Relaxed structures from a DFT study of Al on Si's site next to Al on Si's site in SiO2 (P3221)

They can include metastable forms, forms that only their symmetry keeps from distorting, and reference structures, such as a clean host or a free molecule. Many lattices were held, and may come from another functional. Learned potentials proposed many of the starting structures, and made any amorphous part.

A supercell with the defect (2 Al, 96 O and 46 Si atoms, charge -1, net moment 1 μB), relaxed in HSE06:
144
Lattice="-12.2981 4.2602 0 -2.4596 -12.7805 0 7.3788 4.2602 10.8321" pbc="T T T"
Si -8.495 -6.259 0.015
Si -11.003 -2.017 0
Si -1.196 -1.99 0.019
O -4.609 -10.296 0.505
O -7.013 -6.014 0.601
O -2.159 -6.037 0.619
O -7.1 2.475 0.633
O -11.784 -5.89 0.656
O -9.552 -1.762 0.653
O -4.644 -1.763 0.667
O -12.04 2.517 0.661
O -7.098 -2.506 1.142
O -9.57 1.764 1.141
O -4.622 1.778 1.129
O -2.003 -11.134 1.239
O -9.405 -6.777 1.24
O -4.591 -6.751 1.191
O -11.999 -2.504 1.165
O -2.201 -2.503 1.175
Al -3.693 -10.861 1.826
Si -10.895 -6.498 1.817
Si -6.061 -6.526 1.801
Si -1.163 -6.523 1.793
Si -8.54 -2.251 1.808
Si -3.658 -2.297 1.832
Si -11.012 2.031 1.803
Si -6.069 2.003 1.78
O -11.473 -7.887 2.417
O -6.595 -7.909 2.424
O -4.176 -3.708 2.419
O -1.789 0.43 2.432
O -6.571 0.623 2.444
O -1.65 -7.886 2.481
O -9.041 -3.624 2.477
O 0.784 -3.606 2.467
O -1.094 -5.371 2.926
O 1.38 -1.098 2.944
O -6.016 3.127 2.939
O -3.462 -9.698 3.047
O -6.041 -5.426 2.985
O -8.452 -1.12 2.955
O -10.822 -5.462 3.062
O -3.647 -1.266 3.072
Si -7.523 -8.53 3.587
Si -2.584 -8.526 3.637
Si -5.094 -4.285 3.616
Si -0.154 -4.258 3.604
Si -2.682 -0.086 3.629
Si -7.505 0.01 3.606
Si -9.972 4.306 3.568
Si -9.935 -4.269 3.656
O -8.434 1.157 4.25
O 1.402 1.196 4.212
O -8.44 -7.385 4.253
O -3.532 -7.371 4.254
O -10.897 -3.149 4.295
O -6.008 -3.128 4.263
O -1.084 -3.132 4.279
O -3.609 1.076 4.274
O 0.783 -4.905 4.745
O -4.127 3.607 4.732
O -9.067 3.665 4.742
O -1.62 -9.077 4.825
O -8.968 -4.858 4.808
O -4.165 -4.893 4.785
O -1.759 -0.656 4.834
O -6.579 -0.626 4.762
Si -8.499 -6.272 5.418
Si -3.618 -6.27 5.418
Si 1.307 -6.265 5.426
Si -6.073 -2.004 5.423
Si -1.177 -2.018 5.443
Si -3.642 2.223 5.402
Si -8.539 2.293 5.392
Si 1.313 2.28 5.405
O -2.161 -6.007 6.048
O -7.095 2.581 6.041
O -7.043 -6.064 6.064
O -4.622 -1.775 6.083
O -9.546 -1.743 6.076
O 0.28 -1.736 6.072
O -2.193 2.451 6.065
O 2.764 2.468 6.075
O 2.744 -2.476 6.539
O 0.286 1.745 6.534
O -4.598 -6.801 6.587
O 0.292 -6.745 6.584
O -2.157 -2.553 6.607
O -7.094 -2.483 6.574
O -4.66 1.786 6.577
O -7.062 6.011 6.564
Si -6.052 -6.56 7.234
Si -1.167 -6.501 7.216
Si -3.616 -2.293 7.237
Si -8.537 -2.23 7.244
Si 1.303 -2.239 7.214
Si -6.118 2.039 7.208
Si -1.159 1.976 7.205
Si 3.784 1.984 7.22
O -4.132 -3.684 7.849
O -6.691 0.668 7.804
O -1.683 -7.876 7.873
O 3.24 -7.874 7.885
O 0.776 -3.618 7.851
O -1.653 0.602 7.889
O 3.282 0.606 7.885
O -4.137 4.849 7.877
O -5.991 -5.451 8.391
O -1.119 -5.361 8.353
O 3.812 -5.36 8.383
O -3.525 -1.165 8.394
O 1.394 -1.127 8.38
O -6.039 3.138 8.389
O -1.071 3.112 8.351
O 3.851 3.11 8.366
Si 2.287 -8.505 9.024
Si -5.092 -4.266 9.02
Si -0.169 -4.238 9.006
Si -2.596 -0.021 9.044
Si 2.322 0.011 9.038
Si -7.577 0.071 9.028
Si -5.086 4.259 9.041
Si -0.159 4.259 9.016
O 1.29 -7.397 9.623
O -6.025 -3.127 9.605
O 3.741 -3.03 9.602
O 1.377 1.165 9.647
O -1.092 -3.093 9.661
O -3.532 1.131 9.669
O -6.008 5.406 9.693
O -1.114 5.378 9.669
O -4.135 -4.889 10.17
O 0.742 -4.881 10.156
O -1.663 -0.62 10.217
O 3.223 -0.575 10.24
O -6.634 -0.424 10.2
O -4.153 3.622 10.192
O 0.772 3.643 10.182
O 5.662 3.643 10.196
Si 1.306 -6.258 10.783
Si 3.749 -1.984 10.828
Al -5.921 -1.862 10.752
Si 1.293 2.264 10.826
Si -1.177 6.513 10.818
